Relaxed structures from a DFT study of BHF adsorbed on Pt(111)

They can include metastable forms and reference structures, such as a clean host or a free molecule. Learned potentials proposed many of the starting structures, and made any amorphous part.

A slab (BFHPt76), relaxed in rev-vdW-DF2 with the first 38 atoms held:
79
Lattice="12.1874 0 0 -6.0937 10.5546 0 0 0 22.5" pbc="T T F"
Pt 0 0 6
Pt 4.811 0.555 6
Pt 9.622 1.111 6
Pt 2.245 1.667 6
Pt 7.056 2.222 6
Pt -0.321 2.777 6
Pt 4.49 3.333 6
Pt 9.301 3.889 6
Pt 1.924 4.444 6
Pt 6.735 5 6
Pt -0.641 5.555 6
Pt 4.169 6.111 6
Pt -3.207 6.666 6
Pt 1.604 7.222 6
Pt 6.414 7.777 6
Pt -0.962 8.333 6
Pt 3.849 8.888 6
Pt -3.528 9.444 6
Pt 1.283 9.999 6
Pt 3.207 0.37 8.283
Pt 8.018 0.926 8.283
Pt 0.641 1.481 8.283
Pt 5.452 2.037 8.283
Pt 10.263 2.592 8.283
Pt 2.886 3.148 8.283
Pt 7.697 3.703 8.283
Pt 0.321 4.259 8.283
Pt 5.132 4.814 8.283
Pt -2.245 5.37 8.283
Pt 2.566 5.925 8.283
Pt 7.377 6.481 8.283
Pt 0 7.036 8.283
Pt 4.811 7.592 8.283
Pt -2.566 8.147 8.283
Pt 2.245 8.703 8.283
Pt -5.132 9.258 8.283
Pt -0.321 9.814 8.283
Pt 4.49 10.369 8.283
Pt 1.607 0.181 10.539
Pt 6.42 0.73 10.537
Pt 11.229 1.295 10.541
Pt 3.853 1.845 10.541
Pt 8.664 2.405 10.54
Pt 1.288 2.965 10.539
Pt 6.096 3.514 10.54
Pt -1.273 4.078 10.541
Pt 3.53 4.628 10.543
Pt 8.34 5.183 10.541
Pt 5.764 6.295 10.541
Pt -1.599 6.848 10.545
Pt -4.17 7.958 10.54
Pt 5.446 9.068 10.54
Pt -1.914 9.617 10.541
Pt 2.889 10.179 10.544
Pt 0.973 5.754 10.567
Pt 3.189 7.402 10.575
Pt 0.656 8.498 10.572
Pt 0.01 0.006 12.831
Pt 4.82 0.559 12.832
Pt 9.63 1.116 12.833
Pt 2.254 1.667 12.832
Pt 7.063 2.231 12.831
Pt -0.314 2.783 12.833
Pt 4.497 3.338 12.832
Pt 9.307 3.895 12.831
Pt 1.932 4.44 12.829
Pt 6.745 5.005 12.831
Pt -0.635 5.556 12.839
Pt 4.183 6.115 12.842
Pt -3.198 6.673 12.834
Pt 6.423 7.782 12.833
Pt -0.958 8.341 12.841
Pt 3.86 8.895 12.84
Pt -3.523 9.45 12.831
Pt 1.289 10.012 12.83
Pt 1.615 7.223 13.045
B 1.603 7.206 15.054
H 1.523 8.253 15.649
F 1.681 6.082 15.751

A slab (BFHPt76), relaxed in rev-vdW-DF2 with the first 38 atoms held:
79
Lattice="12.1874 0 0 -6.0937 10.5546 0 0 0 22.5" pbc="T T F"
Pt 0 0 6
Pt 4.811 0.555 6
Pt 9.622 1.111 6
Pt 2.245 1.667 6
Pt 7.056 2.222 6
Pt -0.321 2.777 6
Pt 4.49 3.333 6
Pt 9.301 3.889 6
Pt 1.924 4.444 6
Pt 6.735 5 6
Pt -0.641 5.555 6
Pt 4.169 6.111 6
Pt -3.207 6.666 6
Pt 1.604 7.222 6
Pt 6.414 7.777 6
Pt -0.962 8.333 6
Pt 3.849 8.888 6
Pt -3.528 9.444 6
Pt 1.283 9.999 6
Pt 3.207 0.37 8.283
Pt 8.018 0.926 8.283
Pt 0.641 1.481 8.283
Pt 5.452 2.037 8.283
Pt 10.263 2.592 8.283
Pt 2.886 3.148 8.283
Pt 7.697 3.703 8.283
Pt 0.321 4.259 8.283
Pt 5.132 4.814 8.283
Pt -2.245 5.37 8.283
Pt 2.566 5.925 8.283
Pt 7.377 6.481 8.283
Pt 0 7.036 8.283
Pt 4.811 7.592 8.283
Pt -2.566 8.147 8.283
Pt 2.245 8.703 8.283
Pt -5.132 9.258 8.283
Pt -0.321 9.814 8.283
Pt 4.49 10.369 8.283
Pt 1.6 0.181 10.538
Pt 6.425 0.73 10.54
Pt 11.226 1.292 10.544
Pt 3.853 1.849 10.539
Pt 8.665 2.394 10.54
Pt 1.286 2.962 10.54
Pt 6.099 3.512 10.541
Pt -1.28 4.071 10.54
Pt 3.534 4.635 10.542
Pt 8.339 5.18 10.54
Pt 0.97 5.742 10.538
Pt 5.775 6.294 10.544
Pt -1.604 6.849 10.54
Pt -4.178 7.961 10.541
Pt 0.646 8.515 10.543
Pt -1.924 9.625 10.54
Pt 3.219 7.42 10.567
Pt 5.436 9.067 10.572
Pt 2.902 10.163 10.574
Pt 0.012 0.008 12.829
Pt 4.816 0.563 12.831
Pt 9.626 1.12 12.841
Pt 2.255 1.674 12.831
Pt 7.064 2.227 12.833
Pt -0.314 2.781 12.832
Pt 4.498 3.336 12.833
Pt 9.306 3.895 12.831
Pt 1.931 4.449 12.833
Pt 6.741 5.005 12.834
Pt -0.638 5.559 12.83
Pt 4.175 6.11 12.84
Pt -3.199 6.67 12.831
Pt 1.606 7.22 12.828
Pt 6.427 7.781 12.84
Pt -0.956 8.34 12.832
Pt -3.52 9.449 12.832
Pt 1.285 10.008 12.841
Pt 3.85 8.892 13.044
B 3.855 8.865 15.053
H 4.698 9.494 15.646
F 2.962 8.181 15.751
